Relaxed crystal structures

Ni5MnO4(BO3)2 (Pmc21), relaxed in r2SCAN+U:
{"group": "Pmc2_1", "cell": {"a": 2.959, "b": 9.141, "c": 12.316}, "sites": [["Ni", "2a", 0, 0.2441, 0], ["Ni", "2a", 0, 0.2456, 0.2782], ["Ni", "2a", 0, 0.2477, 0.5613], ["Ni", "2b", 0.5, 0.0093, 0.1656], ["Ni", "2b", 0.5, 0.2451, 0.779], ["Mn", "2b", 0.5, 0.4911, 0.3946], ["B", "2b", 0.5, 0.0265, 0.419], ["B", "2b", 0.5, 0.4761, 0.1412], ["O", "2a", 0, 0.1349, 0.7013], ["O", "2a", 0, 0.141, 0.137], ["O", "2a", 0, 0.3621, 0.4228], ["O", "2a", 0, 0.3702, 0.8591], ["O", "2b", 0.5, 0.1016, 0.3224], ["O", "2b", 0.5, 0.101, 0.5158], ["O", "2b", 0.5, 0.1255, 0.9198], ["O", "2b", 0.5, 0.3741, 0.6398], ["O", "2b", 0.5, 0.399, 0.0446], ["O", "2b", 0.5, 0.3991, 0.2375]]}

Ni5MnO4(BO3)2 (Pnma), relaxed in r2SCAN+U:
{"group": "Pbnm", "cell": {"a": 9.191, "b": 12.056, "c": 5.985}, "sites": [["Ni", "4a", 0, 0, 0], ["Ni", "4c", -0.0101, 0.5013, 0.25], ["Ni", "8d", 0.0001, 0.2814, 0.0014], ["Mn", "4c", 0.2407, 0.1139, 0.25], ["Ni", "4c", 0.7593, 0.8861, 0.25], ["B", "4c", 0.2369, 0.8618, 0.25], ["B", "4c", 0.7783, 0.1408, 0.25], ["O", "8d", 0.1112, 0.1431, 0.0174], ["O", "8d", 0.3812, 0.0767, 0.0201], ["O", "4c", 0.157, 0.9597, 0.25], ["O", "4c", 0.8533, 0.0415, 0.25], ["O", "4c", 0.1612, 0.7621, 0.25], ["O", "4c", 0.8529, 0.2394, 0.25], ["O", "4c", 0.1155, 0.3613, 0.25], ["O", "4c", 0.8717, 0.6431, 0.25]]}

ZnNiGeO4 (Imma), relaxed in r2SCAN+U:
{"group": "Imma", "cell": {"a": 5.851, "b": 5.861, "c": 8.289}, "sites": [["Ni", "4b", 0, 0, 0.5], ["Zn", "4c", 0.25, 0.25, 0.25], ["Ge", "4e", 0, 0.25, 0.8731], ["O", "8h", 0, 0.0023, 0.7491], ["O", "8i", 0.2489, 0.25, 0.9972]]}
